Relaxed structures: Zr10Ga3Bi3

One point defect at a time was put into Zr10Ga3Bi3: Ga-on-Zr antisite (next to 3 Bi, 2 Ga and 10 Zr); Bi-on-Zr antisite (next to 3 Bi, 2 Ga and 10 Zr). The perfect cell has 32 atoms. Its lattice was held, and the atoms relaxed.

Zr10Ga3Bi3 (P-62m), relaxed in PBEsol:
{"group": "P-62m", "cell": {"a": 8.325, "c": 5.7}, "sites": [["Bi", "3g", 0, 0.3988, 0.5], ["Ga", "3f", 0, 0.6144, 0], ["Zr", "3f", 0, 0.2518, 0], ["Zr", "3g", 0, 0.7592, 0.5], ["Zr", "4h", "1/3", "2/3", 0.2382]]}

A neutral Ga-on-Zr antisite (next to 3 Bi, 2 Ga and 10 Zr) in Zr10Ga3Bi3 (P-62m), 32-atom cell, relaxed in r2SCAN:
32
Lattice="8.4027 0 0 -4.2014 7.277 0 0 0 11.5289" pbc="T T T"
Ga 1.542 2.779 0.03
Ga 5.743 4.497 0.03
Zr 2.074 0 0.129
Zr 4.076 2.51 1.42
Zr -0.126 4.767 1.42
Ga 8.076 0 1.695
Bi 3.461 0 2.942
Bi 6.694 2.51 2.888
Bi 2.492 4.766 2.888
Zr 1.162 1.875 3.017
Zr -3.04 5.402 3.017
Zr 4.101 2.529 4.414
Zr -0.101 4.748 4.414
Zr 2.104 0 5.801
Ga 5.085 0 5.837
Ga 1.561 2.791 5.824
Ga 5.762 4.486 5.824
Zr 7.312 1.786 5.857
Zr 3.111 5.491 5.857
Zr 4.124 2.421 7.162
Zr -0.077 4.856 7.162
Zr 6.307 0 8.64
Bi 6.637 2.909 8.636
Bi 2.436 4.368 8.636
Bi 3.279 0 8.727
Zr 0.924 1.735 8.659
Zr 5.126 5.542 8.659
Zr 4.122 2.457 10.186
Zr -0.079 4.82 10.186
Zr 7.247 1.851 11.398
Zr 3.046 5.425 11.398
Ga 5.055 0 11.466

A neutral Ga-on-Zr antisite (next to 3 Bi, 2 Ga and 10 Zr) in Zr10Ga3Bi3 (P-62m), 32-atom cell, relaxed in PBEsol:
32
Lattice="8.3255 0 0 -4.1627 7.2101 0 0 0 11.4001" pbc="T T T"
Ga 1.527 2.757 0.028
Ga 5.69 4.453 0.028
Zr 2.045 0 0.131
Zr 4.03 2.497 1.405
Zr -0.133 4.712 1.405
Ga 7.985 0 1.69
Bi 3.45 0 2.906
Bi 6.631 2.469 2.854
Bi 2.468 4.74 2.854
Zr 1.162 1.865 2.987
Zr -3.001 5.344 2.987
Zr 4.058 2.517 4.363
Zr -0.104 4.693 4.363
Zr 2.076 0 5.737
Ga 5.03 0 5.754
Zr 7.252 1.762 5.79
Ga 1.55 2.775 5.764
Ga 5.713 4.435 5.764
Zr 3.09 5.448 5.79
Zr 4.087 2.392 7.077
Zr -0.076 4.818 7.077
Zr 6.259 0 8.546
Bi 6.574 2.891 8.532
Bi 2.411 4.319 8.532
Bi 3.253 0 8.632
Zr 0.911 1.713 8.563
Zr 5.073 5.496 8.563
Zr 4.087 2.432 10.075
Zr -0.076 4.777 10.075
Zr 7.181 1.84 11.261
Zr 3.018 5.37 11.261
Ga 5.011 0 11.366

A neutral Bi-on-Zr antisite (next to 3 Bi, 2 Ga and 10 Zr) in Zr10Ga3Bi3 (P-62m), 32-atom cell, relaxed in r2SCAN:
{"group": "Amm2", "cell": {"a": 11.529, "b": 14.554, "c": 8.403}, "sites": [["Bi", "2a", 0, 0, 0.4005], ["Bi", "2b", 0.5, 0, 0.3843], ["Bi", "2b", 0.5, 0, 0.7857], ["Bi", "4d", 0, 0.1994, 0.7997], ["Bi", "4e", 0.5, 0.2121, 0.7972], ["Ga", "4c", 0.2367, 0, 0.613], ["Ga", "8f", 0.2518, 0.1914, 0.193], ["Zr", "2a", 0, 0, 0.7597], ["Zr", "4c", 0.2497, 0, 0.2556], ["Zr", "4d", 0, 0.1194, 0.1196], ["Zr", "4e", 0.5, 0.1161, 0.1084], ["Zr", "8f", 0.1313, 0.1685, 0.4998], ["Zr", "8f", 0.2443, 0.1264, 0.8758], ["Zr", "8f", 0.3681, 0.1621, 0.5021]]}

A neutral Bi-on-Zr antisite (next to 3 Bi, 2 Ga and 10 Zr) in Zr10Ga3Bi3 (P-62m), 32-atom cell, relaxed in PBEsol:
{"group": "Amm2", "cell": {"a": 11.4, "b": 14.42, "c": 8.325}, "sites": [["Bi", "2a", 0, 0, 0.4016], ["Bi", "2b", 0.5, 0, 0.3827], ["Bi", "2b", 0.5, 0, 0.7772], ["Bi", "4d", 0, 0.1999, 0.7999], ["Bi", "4e", 0.5, 0.2138, 0.797], ["Ga", "4c", 0.2372, 0, 0.6129], ["Ga", "8f", 0.2521, 0.1922, 0.1941], ["Zr", "2a", 0, 0, 0.7615], ["Zr", "4c", 0.2495, 0, 0.255], ["Zr", "4d", 0, 0.1189, 0.1193], ["Zr", "4e", 0.5, 0.1149, 0.1054], ["Zr", "8f", 0.1316, 0.1685, 0.5004], ["Zr", "8f", 0.2448, 0.126, 0.8766], ["Zr", "8f", 0.368, 0.1615, 0.5033]]}
